Relaxed structures: P63/mmc CaIn2P2(10-10) on F-43m GaAs(110)

1 cell of CaIn2P2(10-10) on 3 of GaAs(110), with [1-210] along [1-10]; the film is strained by −1.0% and −2.7% in the plane and +1.1% along its normal. The learned potential PET-MAD placed the film on the substrate, for up to three pairs of terminations. DFT then relaxed up to 6 Å on each side of the interface, with the rest of the substrate held and the rest of the film rigid, and the same atoms of each slab alone.

The interface (36 As, 14 Ca, 36 Ga, 28 In and 28 P atoms), relaxed in r2SCAN+rVV10:
142
Lattice="3.9949 0 0 0 16.9491 0 0 0 64" pbc="T T F"
As 3.987 1.229 6.895
As 3.987 6.878 6.895
As 3.987 12.528 6.895
Ga 1.99 2.421 7.564
Ga 1.99 8.071 7.564
Ga 1.99 13.72 7.564
Ga 3.994 0.015 9.049
Ga 3.994 5.665 9.049
Ga 3.994 11.314 9.049
As 1.995 4.246 9.149
As 1.995 9.896 9.149
As 1.995 15.546 9.149
As 3.994 1.387 11.114
Ga 1.997 2.811 11.146
As 3.994 7.037 11.114
Ga 1.997 8.46 11.146
As 3.994 12.687 11.114
Ga 1.997 14.11 11.146
Ga 0 0 13.128
As 1.998 4.237 13.128
Ga 0 5.65 13.128
As 1.998 9.887 13.128
Ga 0 11.299 13.128
As 1.998 15.537 13.128
As 0 1.412 15.125
Ga 1.998 2.825 15.125
As 0 7.062 15.125
Ga 1.998 8.475 15.125
As 0 12.712 15.125
Ga 1.998 14.124 15.125
Ga 0 0 17.123
As 1.998 4.237 17.123
Ga 0 5.65 17.123
As 1.998 9.887 17.123
Ga 0 11.299 17.123
As 1.998 15.537 17.123
As 0 1.412 19.12
Ga 1.998 2.825 19.12
As 0 7.062 19.12
Ga 1.998 8.475 19.12
As 0 12.712 19.12
Ga 1.998 14.124 19.12
Ga 0 0 21.118
As 1.998 4.237 21.118
Ga 0 5.65 21.118
As 1.998 9.887 21.118
Ga 0 11.299 21.118
As 1.998 15.537 21.118
As 0 1.412 23.115
Ga 1.998 2.825 23.115
As 0 7.062 23.115
Ga 1.998 8.475 23.115
As 0 12.712 23.115
Ga 1.998 14.124 23.115
As 1.997 4.215 25.139
Ga 0 5.632 25.096
As 1.997 9.884 25.127
Ga 0 11.298 25.104
As 1.997 15.512 25.14
Ga 0 16.93 25.096
As 0 1.385 27.118
As 3.994 7.069 27.092
Ga 1.997 8.484 27.134
As 3.995 12.744 27.092
Ga 1.998 2.807 27.159
Ga 1.997 14.183 27.229
Ga 3.994 5.259 28.67
Ga 0.001 16.501 28.701
Ga 3.993 11.022 28.755
As 1.995 9.779 29.235
As 1.997 4.05 29.31
As 1.998 15.335 29.41
In 1.989 8.436 31.647
In 1.983 5.643 31.794
P 3.981 4.391 32.728
P 3.986 9.634 32.678
Ca 1.985 2.632 33.987
Ca 1.988 11.389 33.971
P 3.982 1.016 35.041
In 3.982 5.648 35.05
In 3.986 8.406 35.018
P 3.985 13.003 35.034
P 1.984 4.523 36.234
P 1.988 9.509 36.228
In 1.987 14.107 36.181
In 1.985 16.861 36.19
Ca 3.983 2.719 37.384
Ca 3.985 11.307 37.379
P 1.987 1.055 38.6
In 1.979 5.661 38.577
In 1.994 8.37 38.583
P 1.986 12.975 38.596
P 3.979 4.5 39.767
P 3.989 9.53 39.772
In 3.983 14.136 39.786
In 3.985 16.845 39.79
Ca 1.985 2.779 40.95
Ca 1.988 11.252 40.949
P 3.984 1.055 42.133
In 3.977 5.661 42.109
In 3.991 8.37 42.115
P 3.983 12.975 42.128
P 1.982 4.5 43.299
P 1.991 9.53 43.304
In 1.985 14.136 43.319
In 1.988 16.845 43.322
Ca 3.982 2.779 44.482
Ca 3.985 11.252 44.481
In 1.979 5.661 45.641
In 1.994 8.37 45.647
P 1.987 1.055 45.665
P 1.986 12.975 45.661
P 3.979 4.5 46.831
P 3.989 9.53 46.836
In 3.983 14.136 46.851
In 3.985 16.845 46.855
Ca 1.985 2.779 48.014
Ca 1.988 11.252 48.014
P 3.984 1.055 49.198
In 3.977 5.661 49.174
In 3.991 8.37 49.18
P 3.983 12.975 49.193
P 1.982 4.5 50.364
P 1.991 9.53 50.369
In 1.985 14.136 50.383
In 1.988 16.845 50.387
Ca 3.98 2.839 51.574
Ca 3.985 11.192 51.577
P 1.985 13.011 52.749
P 1.984 1.028 52.752
In 1.98 5.664 52.767
In 1.988 8.376 52.776
P 3.978 4.527 53.9
P 3.985 9.507 53.908
In 3.982 14.115 53.953
In 3.982 16.883 53.963
Ca 1.982 2.966 54.964
Ca 1.986 11.069 54.962
P 3.982 1.269 56.347
P 3.982 12.783 56.333
In 1.984 14.116 57.062
In 1.984 16.885 57.088

The strained slab of P63/mmc CaIn2P2(10-10) alone (14 Ca, 28 In and 28 P atoms), relaxed in r2SCAN+rVV10:
70
Lattice="3.9949 0 0 0 16.9491 0 0 0 38.4" pbc="T T F"
In 1.987 8.383 6.741
In 1.986 5.655 6.766
P 3.983 4.249 7.313
P 3.984 9.779 7.314
Ca 1.985 2.567 8.73
Ca 1.987 11.458 8.731
In 3.982 5.618 9.698
In 3.985 8.408 9.695
P 3.983 1.007 9.78
P 3.984 13.018 9.778
P 1.984 4.532 10.912
P 1.988 9.491 10.914
In 1.987 14.126 10.928
In 1.986 16.849 10.93
Ca 3.983 2.704 12.111
Ca 3.985 11.319 12.11
P 1.987 1.052 13.318
In 1.98 5.658 13.294
In 1.994 8.367 13.3
P 1.986 12.972 13.313
P 3.979 4.497 14.484
P 3.989 9.527 14.489
In 3.983 14.133 14.504
In 3.986 16.842 14.507
Ca 1.985 2.776 15.667
Ca 1.988 11.249 15.666
In 3.977 5.658 16.826
In 3.991 8.367 16.832
P 3.984 12.972 16.846
P 3.985 1.052 16.85
P 1.982 4.497 18.016
P 1.992 9.527 18.021
In 1.986 14.133 18.036
In 1.988 16.842 18.04
Ca 3.983 2.776 19.199
Ca 3.986 11.249 19.199
P 1.987 1.052 20.383
In 1.98 5.658 20.359
In 1.994 8.367 20.365
P 1.986 12.972 20.378
P 3.979 4.497 21.549
P 3.989 9.527 21.554
In 3.983 14.133 21.568
In 3.986 16.842 21.572
Ca 1.985 2.776 22.732
Ca 1.988 11.249 22.731
P 3.985 1.052 23.915
In 3.977 5.658 23.891
In 3.991 8.367 23.897
P 3.984 12.972 23.91
P 1.982 4.497 25.081
P 1.992 9.527 25.086
In 1.986 14.133 25.101
In 1.988 16.842 25.104
Ca 3.98 2.836 26.291
Ca 3.985 11.189 26.294
P 1.985 1.025 27.47
In 1.981 5.661 27.485
In 1.988 8.373 27.493
P 1.985 13.008 27.467
P 3.979 4.524 28.618
P 3.985 9.504 28.625
In 3.983 14.111 28.67
In 3.983 16.88 28.681
Ca 1.982 2.963 29.681
Ca 1.987 11.066 29.68
P 3.982 12.78 31.05
P 3.982 1.266 31.064
In 1.984 14.113 31.779
In 1.985 16.882 31.805
